Relaxed surfaces of HfO2 (P42/mnm)

Miller indices refer to the conventional cell with roughly a = 4.8 Å, c = 3.2 Å. A slab's termination, or an adsorbate's site, needn't be the most stable one. Unless it was free, the lattice is the bulk crystal's, which may come from another functional.

A (301) slab (16 Hf and 32 O atoms), relaxed in r2SCAN+rVV10:
48
Lattice="4.825 0 0 0 10.7885 0 0 0 26.753" pbc="T T F"
O 1.883 10.057 7.417
O 3.71 6.777 7.604
Hf 2.506 8.289 8.016
O 1.521 2.176 8.842
Hf 2.203 0.376 9.068
O 3.739 4.1 9.117
Hf 4.629 5.792 9.105
O 1.033 7.637 9.101
O 3.452 9.378 9.326
Hf 2.383 3.236 10.268
O 1.386 5.131 10.323
O 0.921 10.469 10.395
O 3.381 1.369 10.516
O 3.767 6.822 10.57
Hf 4.821 8.629 10.68
O 0.918 2.579 11.761
Hf 4.75 0.781 11.937
Hf 2.331 6.045 11.933
O 1.443 7.954 11.907
O 3.327 4.267 12.004
O 3.862 9.671 12.136
O 1.439 0.043 13.256
Hf 4.801 3.611 13.273
O 0.939 5.468 13.293
O 3.851 1.755 13.497
O 3.352 7.118 13.46
Hf 2.388 8.975 13.48
O 1.45 2.915 14.617
O 0.915 8.319 14.749
Hf 2.337 1.016 14.816
O 3.856 4.632 14.846
Hf 4.744 6.541 14.82
O 3.331 10.007 14.992
Hf 2.409 3.957 16.073
O 0.968 0.429 16.237
O 1.354 5.764 16.183
O 3.334 2.117 16.358
O 3.798 7.455 16.43
Hf 4.795 9.35 16.484
O 1.04 3.209 17.427
Hf 2.216 6.794 17.648
O 1.327 8.486 17.636
Hf 4.615 1.421 17.685
O 3.446 4.949 17.652
O 3.933 10.41 17.911
Hf 0.093 4.297 18.737
O 1.297 5.809 19.149
O 4.295 2.529 19.336

A (110) slab (10 Hf and 20 O atoms), relaxed in r2SCAN+rVV10:
30
Lattice="3.2165 0 0 0 6.8235 0 0 0 31.3088" pbc="T T F"
O 0 0 7.484
Hf 1.608 0 8.609
O 1.608 2.139 8.7
O 1.608 4.684 8.7
Hf 0 3.412 8.979
O 0 0 10.146
O 0 3.412 10.923
Hf 0 0 12.151
O 1.608 1.354 12.233
O 1.608 5.47 12.233
Hf 1.608 3.412 12.318
O 0 3.412 13.579
O 0 0 14.313
Hf 1.608 0 15.654
O 1.608 2.096 15.654
Hf 0 3.412 15.654
O 1.608 4.728 15.654
O 0 0 16.996
O 0 3.412 17.73
Hf 1.608 3.412 18.991
O 1.608 1.354 19.076
O 1.608 5.47 19.076
Hf 0 0 19.158
O 0 3.412 20.386
O 0 0 21.163
Hf 0 3.412 22.33
O 1.608 2.139 22.609
O 1.608 4.684 22.609
Hf 1.608 0 22.699
O 0 0 23.825

A (101) slab (10 Hf and 20 O atoms), relaxed in r2SCAN+rVV10:
30
Lattice="4.825 0 0 0 5.7988 0 0 0 27.3376" pbc="T T F"
O 3.822 0.146 7.574
O 3.415 3.046 7.574
Hf 4.645 1.722 8.39
Hf 2.593 4.622 8.39
O 1.482 0.589 9.107
O 0.93 3.488 9.107
O 3.893 1.881 10.224
O 3.344 4.78 10.224
Hf 2.349 0.69 10.973
Hf 0.064 3.59 10.973
O 1.479 2.359 11.809
O 0.934 5.258 11.809
O 3.335 0.766 12.847
O 3.903 3.665 12.847
Hf 2.412 2.453 13.669
Hf 0 5.352 13.669
O 0.922 1.24 14.49
O 1.49 4.14 14.49
O 3.346 2.547 15.529
O 3.891 5.447 15.529
Hf 4.761 1.316 16.365
Hf 2.476 4.216 16.365
O 1.481 0.126 17.114
O 0.932 3.025 17.114
O 3.895 1.418 18.231
O 3.343 4.317 18.231
Hf 2.232 0.284 18.948
Hf 0.18 3.184 18.948
O 1.41 1.86 19.763
O 1.003 4.759 19.763

A (100) slab (6 Hf and 12 O atoms), relaxed in r2SCAN+rVV10:
18
Lattice="3.2165 0 0 0 4.825 0 0 0 28.9445" pbc="T T F"
O 0 3.156 7.473
Hf 1.608 2.56 8.453
O 0 1.342 9.287
O 1.608 3.851 9.95
Hf 0 0.07 10.846
O 1.608 0.982 11.774
O 0 3.384 12.329
Hf 1.608 2.464 13.266
O 0 1.489 14.193
O 1.608 3.902 14.751
Hf 0 0.052 15.679
O 1.608 0.972 16.615
O 0 3.395 17.17
Hf 1.608 2.482 18.099
O 0 1.439 18.995
O 1.608 3.755 19.657
Hf 0 0.148 20.492
O 1.608 0.744 21.472

A (211) slab (12 Hf and 24 O atoms), relaxed in r2SCAN+rVV10:
36
Lattice="5.7988 0 0 2.2305 7.2063 0 0 0 25.0525" pbc="T T F"
O 1.917 2.188 7.316
Hf 1.083 0.521 8.078
O 5.083 1.442 8.073
O 2.046 5.889 8.245
O 4.852 6.453 8.232
Hf 2.144 3.853 8.312
O 6.271 3.986 9.289
Hf 6.164 6.106 9.604
O 3.427 3.568 9.727
Hf 5.072 2.288 9.824
O 1.07 1.163 9.967
O 3.915 0.758 10.504
O 4.612 5.915 11.06
O 1.728 5.577 11.4
Hf 2.213 0.685 11.698
O 5.051 3.136 11.778
Hf 3.409 4.379 11.767
O 2.165 2.735 12.184
O 0.512 0.744 12.869
O 3.425 0.342 13.274
Hf 7.298 6.305 13.285
Hf 6.263 2.794 13.354
O 3.18 5.108 13.652
O 6.094 4.769 13.992
O 4.561 2.72 14.549
O 1.607 2.316 15.086
Hf 3.404 1.19 15.229
O 7.28 7.117 15.325
Hf 4.542 4.579 15.448
O 4.436 6.698 15.763
Hf 2.763 6.831 16.74
O 5.854 4.232 16.82
O 2.861 4.795 16.807
O 3.392 2.037 16.979
Hf 1.594 2.958 16.974
O 0.76 1.29 17.736

A (311) slab (32 Hf and 64 O atoms), relaxed in r2SCAN+rVV10:
96
Lattice="9.3778 0 0 -0.5521 11.5844 0 0 0 26.0284" pbc="T T F"
O 7.293 0.754 7.141
O 1.613 0.832 7.288
O 3.126 7.155 7.428
O 6.437 8.231 7.715
Hf 9.135 0.335 7.762
Hf 4.983 6.91 8.178
Hf 5.723 0.761 8.361
O 4.823 4.977 8.539
O 0.024 7.716 8.595
O 4.34 10.677 8.585
O 4.264 2.13 8.763
Hf 2.214 1.845 8.908
Hf 1.953 7.673 8.934
O 8.692 10.432 9.018
O 0.07 1.719 9.079
Hf 7.649 8.415 9.246
O 8.934 4.351 9.402
O 4.067 7.758 9.651
O 6.852 1.044 9.93
O 2.316 3.657 9.855
O 6.628 6.816 9.904
O 2.079 9.488 9.871
Hf 4.389 3.92 10.107
Hf 8.049 2.811 10.158
Hf 4.171 9.613 10.312
O 2.299 0.641 10.433
O 6.264 9.728 10.463
O 6.41 3.891 10.582
O 1.923 6.498 10.582
Hf 0.511 10.486 10.794
Hf 0.808 4.81 10.882
O 8.859 8.828 11.205
O 4.499 5.487 11.465
O 4.341 11.283 11.5
O -0.102 3.068 11.632
Hf 6.582 5.731 11.598
O 9.017 0.126 11.726
O 8.665 5.957 11.706
Hf 6.408 11.347 11.697
O 4.336 2.571 11.866
O 3.995 8.439 12.109
Hf 3.353 0.829 12.314
Hf 3.03 6.583 12.45
O 1.618 10.634 12.575
O 7.101 1.634 12.727
O 1.938 4.851 12.687
O 6.712 7.446 12.795
Hf 8.776 7.662 12.84
Hf 9.152 1.676 13.189
O 1.837 1.892 13.234
O 6.611 4.487 13.341
O 1.449 7.705 13.301
O 6.38 10.289 13.453
Hf 5.52 2.755 13.579
Hf 5.197 8.509 13.714
O 4.554 0.899 13.919
O 4.214 6.767 14.162
O -0.116 3.381 14.322
O 8.911 9.212 14.302
Hf 1.589 9.576 14.332
Hf 1.967 3.607 14.43
O 8.652 6.27 14.396
O 3.657 9.64 14.528
O 4.051 3.851 14.563
O 9.069 0.51 14.824
Hf 7.742 4.528 15.147
Hf 7.486 10.436 15.235
O 6.627 2.84 15.446
O 2.14 5.448 15.446
O 6.251 8.698 15.596
O 1.734 11.195 15.566
Hf 3.827 11.31 15.717
Hf 4.16 5.418 15.922
Hf 0.501 6.527 15.871
O 1.921 2.522 16.125
O 1.697 8.294 16.099
O 6.234 5.681 16.174
O 5.919 11.434 16.157
O 4.482 1.58 16.377
O 8.993 4.987 16.626
Hf 0.9 0.923 16.782
O 8.48 7.619 16.95
O 8.683 10.49 17.01
Hf 6.596 1.666 17.094
Hf 6.336 7.494 17.12
O 4.285 7.208 17.266
O 8.526 1.622 17.434
O 3.658 10.246 17.443
O 3.727 4.361 17.49
Hf 2.827 8.577 17.667
Hf 3.567 2.428 17.85
O 2.113 1.107 18.313
Hf 8.792 9.003 18.266
O 5.423 2.183 18.601
O 6.937 8.506 18.741
O 1.257 8.584 18.887

A (201) slab (12 Hf and 24 O atoms), relaxed in r2SCAN+rVV10:
36
Lattice="4.825 0 0 0 8.0413 0 0 0 26.039" pbc="T T F"
O 3.661 6.33 7.413
O 1.762 1.517 7.751
Hf 2.467 7.768 8.073
O 3.824 3.432 8.475
Hf 4.598 5.171 8.755
O 0.995 6.948 9.024
Hf 2.365 2.487 9.395
O 3.381 0.599 9.555
O 1.415 4.317 9.774
O 3.762 5.941 10.372
Hf 0.033 7.762 10.732
O 0.917 1.552 10.775
O 3.315 3.15 11.307
Hf 2.338 4.929 11.557
O 1.435 6.81 11.847
O 3.885 0.404 12.389
Hf 4.784 2.292 12.467
O 0.91 4.123 12.771
O 3.322 5.687 13.268
O 1.473 1.364 13.65
Hf 2.371 7.517 13.572
O 3.847 3 14.192
Hf 4.75 4.881 14.482
O 0.902 6.66 14.732
O 3.329 0.216 15.264
Hf 2.445 2.048 15.307
O 1.35 3.868 15.667
O 3.827 5.493 16.265
O 0.969 1.169 16.484
Hf 4.777 7.323 16.644
O 3.408 2.861 17.015
Hf 2.185 4.639 17.284
O 1.411 6.377 17.564
Hf 0.055 2.042 17.966
O 4.175 0.252 18.288
O 1.248 3.48 18.626

A (301) slab (16 Hf and 32 O atoms), relaxed in r2SCAN+rVV10:
48
Lattice="4.825 0 0 0 10.7885 0 0 0 25.3145" pbc="T T F"
O 1.738 4.901 7.432
O 0.675 10.296 7.432
O 3.737 1.798 7.504
O 3.5 7.193 7.504
Hf 2.518 3.218 8.039
Hf 4.719 8.612 8.039
Hf 4.799 0.752 8.822
Hf 2.438 6.147 8.822
O 1.092 2.501 9.152
O 3.53 4.396 9.233
O 1.321 7.895 9.152
O 3.708 9.791 9.233
O 3.733 1.813 10.441
O 1.021 5.39 10.364
O 3.505 7.208 10.441
O 1.392 10.784 10.364
Hf 0.014 3.58 10.646
Hf 2.398 8.975 10.646
Hf 2.364 1.083 11.816
Hf 0.049 6.478 11.816
O 1.391 2.916 11.975
O 1.021 8.311 11.975
O 3.869 4.668 12.078
O 3.368 10.062 12.078
O 0.956 0.366 13.236
O 1.457 5.761 13.236
O 3.434 2.118 13.339
O 3.804 7.512 13.339
Hf 2.461 3.951 13.498
Hf 4.776 9.345 13.498
Hf 4.811 1.454 14.668
Hf 2.427 6.848 14.668
O 1.092 3.221 14.873
O 1.32 8.615 14.873
O 3.433 5.038 14.95
O 3.804 10.433 14.95
O 1.295 0.638 16.082
O 1.117 6.032 16.082
O 3.733 2.533 16.163
O 3.504 7.928 16.163
Hf 0.025 4.282 16.492
Hf 2.387 9.676 16.492
Hf 2.307 1.816 17.275
Hf 0.106 7.211 17.275
O 1.088 3.235 17.811
O 1.325 8.63 17.811
O 3.087 0.133 17.882
O 4.15 5.527 17.882
